Relaxed crystal structures

YHf2Ga9 (P4/mmm), relaxed in r2SCAN:
{"group": "P4/mmm", "cell": {"a": 4.131, "c": 12.32}, "sites": [["Y", "1a", 0, 0, 0], ["Hf", "2g", 0, 0, 0.3394], ["Ga", "1c", 0.5, 0.5, 0], ["Ga", "2e", 0, 0.5, 0.5], ["Ga", "2h", 0.5, 0.5, 0.335], ["Ga", "4i", 0, 0.5, 0.1751]]}

YHf8Al3 (P4/mmm), relaxed in r2SCAN:
{"group": "P4/mmm", "cell": {"a": 4.36, "c": 13.122}, "sites": [["Y", "1a", 0, 0, 0], ["Hf", "2g", 0, 0, 0.3363], ["Al", "1c", 0.5, 0.5, 0], ["Hf", "2e", 0, 0.5, 0.5], ["Al", "2h", 0.5, 0.5, 0.3358], ["Hf", "4i", 0, 0.5, 0.1748]]}

YZr8Al3 (P4/mmm), relaxed in r2SCAN:
{"group": "P4/mmm", "cell": {"a": 4.416, "c": 13.263}, "sites": [["Y", "1a", 0, 0, 0], ["Zr", "2g", 0, 0, 0.3361], ["Al", "1c", 0.5, 0.5, 0], ["Zr", "2e", 0, 0.5, 0.5], ["Al", "2h", 0.5, 0.5, 0.3359], ["Zr", "4i", 0, 0.5, 0.1744]]}

YTi2Rh2 (I4/mmm), relaxed in PBEsol:
{"group": "I4/mmm", "cell": {"a": 3.166, "c": 16.617}, "sites": [["Y", "2a", 0, 0, 0], ["Ti", "4e", 0, 0, 0.199], ["Rh", "4e", 0, 0, 0.3855]]}

YHf6Ru4Al (P4/mmm), relaxed in r2SCAN:
{"group": "P4/mmm", "cell": {"a": 4.515, "c": 11.093}, "sites": [["Y", "1a", 0, 0, 0], ["Al", "1c", 0.5, 0.5, 0], ["Hf", "4i", 0, 0.5, 0.2059], ["Hf", "2e", 0, 0.5, 0.5], ["Ru", "2g", 0, 0, 0.3507], ["Ru", "2h", 0.5, 0.5, 0.3539]]}

YSc2Hf6Al3 (P4/mmm), relaxed in r2SCAN:
{"group": "P4/mmm", "cell": {"a": 4.381, "c": 13.123}, "sites": [["Y", "1a", 0, 0, 0], ["Sc", "2g", 0, 0, 0.3361], ["Al", "1c", 0.5, 0.5, 0], ["Hf", "2e", 0, 0.5, 0.5], ["Al", "2h", 0.5, 0.5, 0.3357], ["Hf", "4i", 0, 0.5, 0.172]]}

YHf7TaAl3 (P4mm), relaxed in r2SCAN:
{"group": "P4mm", "cell": {"a": 4.365, "c": 12.924}, "sites": [["Y", "1a", 0, 0, 0], ["Hf", "2c", 0.5, 0, 0.181], ["Hf", "2c", 0.5, 0, 0.8213], ["Hf", "2c", 0.5, 0, 0.4911], ["Ta", "1a", 0, 0, 0.3348], ["Hf", "1a", 0, 0, 0.6585], ["Al", "1b", 0.5, 0.5, 0.0009], ["Al", "1b", 0.5, 0.5, 0.3345], ["Al", "1b", 0.5, 0.5, 0.6583]]}

YHf8Ga3 (P4/mmm), relaxed in r2SCAN:
{"group": "P4/mmm", "cell": {"a": 4.329, "c": 13.057}, "sites": [["Y", "1a", 0, 0, 0], ["Hf", "2g", 0, 0, 0.3367], ["Ga", "1c", 0.5, 0.5, 0], ["Hf", "2e", 0, 0.5, 0.5], ["Ga", "2h", 0.5, 0.5, 0.336], ["Hf", "4i", 0, 0.5, 0.1753]]}

Hf3Ga (Pm-3m), relaxed in r2SCAN:
{"group": "Pm-3m", "cell": {"a": 4.293}, "sites": [["Ga", "1a", 0, 0, 0], ["Hf", "3c", 0, 0.5, 0.5]]}

YHf2Zr6Al3 (P4mm), relaxed in r2SCAN:
{"group": "P4mm", "cell": {"a": 4.402, "c": 13.224}, "sites": [["Y", "1a", 0, 0, 0], ["Hf", "2c", 0.5, 0, 0.1728], ["Zr", "2c", 0.5, 0, 0.8255], ["Zr", "2c", 0.5, 0, 0.4979], ["Zr", "1a", 0, 0, 0.3323], ["Zr", "1a", 0, 0, 0.6625], ["Al", "1b", 0.5, 0.5, 0.0022], ["Al", "1b", 0.5, 0.5, 0.3321], ["Al", "1b", 0.5, 0.5, 0.663]]}

YRu2Si2 (I4/mmm), relaxed in PBEsol:
{"group": "I4/mmm", "cell": {"a": 4.135, "c": 9.51}, "sites": [["Y", "2a", 0, 0, 0], ["Ru", "4d", 0, 0.5, 0.25], ["Si", "4e", 0, 0, 0.3687]]}

YHfZr7Al3 (Cmmm), relaxed in r2SCAN:
{"group": "Cmmm", "cell": {"a": 8.818, "b": 8.818, "c": 13.244}, "sites": [["Y", "4g", 0.2506, 0, 0], ["Al", "4i", 0, 0.248, 0], ["Hf", "4k", 0, 0, 0.1755], ["Zr", "4l", 0, 0.5, 0.1739], ["Zr", "8m", 0.25, 0.25, 0.1733], ["Zr", "8o", 0.2493, 0, 0.3355], ["Al", "8n", 0, 0.2494, 0.3352], ["Zr", "2d", 0, 0, 0.5], ["Zr", "2c", 0.5, 0, 0.5], ["Zr", "4f", 0.25, 0.25, 0.5]]}

YHfZr7Al3 (P21/m), relaxed in r2SCAN:
{"group": "P2_1/m", "cell": {"a": 6.246, "b": 15.265, "c": 6.257, "beta": 119.97}, "sites": [["Al", "2e", 0.336, 0.25, 0.6689], ["Y", "2e", 0.8297, 0.25, 0.6566], ["Hf", "2e", 0.344, 0.25, 0.1725], ["Zr", "2e", 0.8296, 0.25, 0.1741], ["Al", "4f", 0.6647, 0.0818, 0.3304], ["Zr", "4f", 0.173, 0.0831, 0.3438], ["Zr", "4f", 0.6563, 0.0808, 0.8318], ["Zr", "4f", 0.1781, 0.082, 0.8319]]}

YHfZr7Al3 (Amm2), relaxed in r2SCAN:
{"group": "Amm2", "cell": {"a": 4.417, "b": 6.227, "c": 18.673}, "sites": [["Y", "2a", 0, 0, 0], ["Hf", "2a", 0, 0, 0.3328], ["Zr", "2a", 0, 0, 0.6661], ["Al", "2a", 0, 0, 0.1692], ["Al", "2a", 0, 0, 0.499], ["Al", "2a", 0, 0, 0.8308], ["Zr", "4e", 0.5, 0.254, 0.0856], ["Zr", "4e", 0.5, 0.2445, 0.4134], ["Zr", "4e", 0.5, 0.2511, 0.7501]]}
